Relaxed structures: R-3m BaNiF6(10-10) on P43212 ZnP2(001)

1 cell of BaNiF6(10-10) on 2 of ZnP2(001), with [1-210] along [110]; the film is strained by +3.0% and −1.7% in the plane and +0.1% along its normal. The learned potential PET-MAD placed the film on the substrate, for up to three pairs of terminations. DFT then relaxed up to 6 Å on each side of the interface, with the rest of the substrate held and the rest of the film rigid, and the same atoms of each slab alone.

The interface (9 Ba, 54 F, 9 Ni, 32 P and 16 Zn atoms), relaxed in r2SCAN+rVV10:
120
Lattice="5.0366 5.0366 0 -5.0366 5.0366 0 0 0 51.2" pbc="T T F"
P -1.406 6.048 6.835
P 3.63 6.048 6.835
Zn -3.005 4.403 7.242
Zn 2.032 4.403 7.242
P 0.034 0.035 8.229
P 0.034 5.072 8.229
P -2.405 7.429 8.184
P 2.632 7.429 8.184
P 0.971 1.59 9.427
P 0.971 6.626 9.427
Zn -0.698 3.268 9.574
Zn -0.698 8.305 9.574
Zn -3.293 5.718 11.427
Zn 1.743 5.718 11.427
P -1.606 4.037 11.581
P 3.431 4.037 11.581
P -0.042 4.94 12.775
P -2.477 7.459 12.809
P 2.56 7.459 12.809
P -0.042 9.977 12.775
P -0.913 1.519 14.003
P -0.913 6.556 14.003
Zn 0.775 3.2 14.157
Zn 0.775 8.236 14.157
Zn -1.837 5.811 16.018
Zn 3.2 5.811 16.018
P -3.518 4.124 16.172
P 1.519 4.124 16.172
P 2.422 2.56 17.366
P -0.096 4.995 17.401
P 4.94 4.995 17.401
P 2.422 7.597 17.366
P -1.018 3.439 18.616
P -0.981 8.464 18.6
Zn 0.692 6.788 18.719
Zn 0.669 1.738 18.781
Zn -1.854 4.308 20.641
Zn 3.369 4.357 20.621
P 1.689 6.047 20.677
P -3.565 5.973 20.86
P 0.093 5.112 21.769
P -2.485 7.574 21.922
P 2.361 7.663 22.07
P 5.002 5.046 22.191
P 0.882 3.472 22.919
Zn -0.888 1.91 23.349
Zn -0.673 6.767 23.315
P 0.937 8.509 23.462
F 1.608 4.11 24.216
F -1.527 5.322 24.381
F -0.843 2.672 25.152
Ni -0.864 4.423 25.906
Ba 1.62 1.687 26.387
F -2.866 4.245 26.526
F -0.708 6.096 26.548
F 2.354 5.845 26.625
F 4.787 5.198 27.11
F -0.013 3.693 27.275
F 3.098 3.503 27.352
Ni 3.231 5.171 28.016
Ba 0.817 7.702 28.181
F -1.591 1.8 28.639
F 1.571 1.745 28.859
F 1.676 5.106 28.899
F 4.104 4.48 29.41
F -2.693 4.398 29.513
F -1.018 6.17 29.469
Ba -0.094 3.534 30.253
Ni -2.612 6.027 30.256
F 0.816 7.601 30.915
F 0.816 0.85 30.97
F 2.511 2.623 30.955
F -1.824 1.97 31.615
F 1.517 5.236 31.631
F -1.821 5.293 31.671
Ba 4.111 4.349 32.341
Ni 1.595 6.867 32.341
F -0.024 3.403 33.01
F -3.365 3.462 33.05
F -0.023 6.726 33.065
F 0.678 1.039 33.726
F 2.373 2.809 33.709
F 2.376 6.132 33.766
Ni 0.755 2.67 34.435
Ba -1.765 5.188 34.436
F 4.173 4.243 35.105
F 0.832 4.302 35.145
F -0.863 2.528 35.159
F -3.503 3.649 35.804
F -0.162 6.915 35.82
F 1.537 1.935 35.861
Ba 2.432 6.027 36.53
Ni -0.084 8.546 36.53
F -0.007 0.104 37.24
F -1.703 5.082 37.2
F 3.335 3.368 37.254
F -1.001 2.717 37.915
F 0.694 4.488 37.899
F 0.697 7.811 37.955
Ba 1.6 1.81 38.628
Ni -0.918 4.349 38.624
F -0.822 5.977 39.338
F -2.527 4.221 39.375
F 2.421 6.007 39.384
F -0.214 0.315 39.99
F -0.123 3.603 40.037
F 3.072 3.613 40.05
Ba 0.681 7.776 40.742
Ni 3.236 5.225 40.777
F -3.269 6.627 41.44
F -1.664 1.794 41.529
F 1.655 5.126 41.59
F 4.042 4.463 42.144
F -0.857 6.052 42.2
F -2.644 4.249 42.253
Ba 0.05 3.38 42.723
Ni -2.508 5.922 42.923
F -4.116 5.837 43.633
F -2.412 7.557 43.571
F -1.723 5.189 44.322

The strained slab of R-3m BaNiF6(10-10) alone (9 Ba, 54 F and 9 Ni atoms), relaxed in r2SCAN+rVV10:
72
Lattice="5.0366 5.0366 0 -5.0366 5.0366 0 0 0 33.6" pbc="T T F"
F -1.848 5.186 6.982
F 0.562 4.525 7.623
F -1.145 2.822 7.746
Ni -1.03 4.464 8.368
Ba 1.447 1.966 8.518
F -0.89 6.146 9.016
F -2.666 4.366 9.128
F 2.466 5.903 9.123
F -0.169 0.218 9.64
F 3.145 3.544 9.744
F -0.23 3.765 9.832
Ni 3.296 5.158 10.475
Ba 0.809 7.654 10.498
F -1.568 1.738 11.186
F 1.625 1.731 11.2
F 1.728 5.049 11.294
F -2.718 4.404 11.922
F 4.133 4.385 11.857
F -1.014 6.164 11.88
Ba -0.102 3.532 12.591
Ni -2.622 6.034 12.617
F 0.802 0.858 13.335
F 2.496 2.631 13.321
F 0.801 7.609 13.281
F -1.839 1.978 13.98
F 1.502 5.244 13.996
F -1.836 5.301 14.036
Ba 4.096 4.356 14.706
Ni 1.58 6.875 14.706
F -0.039 3.411 15.376
F -3.38 3.47 15.416
F -0.038 6.734 15.43
F 0.663 1.047 16.091
F 2.358 2.817 16.075
F 2.361 6.14 16.131
Ni 0.741 2.678 16.801
Ba -1.78 5.196 16.801
F -0.877 2.536 17.525
F 0.817 4.31 17.511
F 4.159 4.251 17.47
F 1.522 1.943 18.226
F -3.518 3.657 18.17
F -0.177 6.923 18.186
Ba 2.417 6.035 18.896
Ni -0.099 8.554 18.896
F -0.022 0.113 19.605
F 3.32 3.376 19.62
F -1.717 5.09 19.565
F -1.016 2.725 20.281
F 0.679 4.496 20.265
F 0.683 7.819 20.321
Ba 1.585 1.819 20.994
Ni -0.933 4.357 20.99
F -2.541 4.229 21.741
F -0.837 5.985 21.703
F 2.406 6.015 21.75
F -0.229 0.323 22.356
F -0.138 3.611 22.403
F 3.058 3.621 22.415
Ni 3.221 5.233 23.143
Ba 0.666 7.784 23.107
F -3.284 6.635 23.805
F -1.678 1.802 23.895
F 1.64 5.134 23.955
F 4.027 4.471 24.51
F -2.659 4.257 24.618
F -0.872 6.06 24.566
Ba 0.035 3.388 25.089
Ni -2.522 5.93 25.289
F -2.426 7.565 25.936
F -4.131 5.845 25.998
F -1.737 5.197 26.688
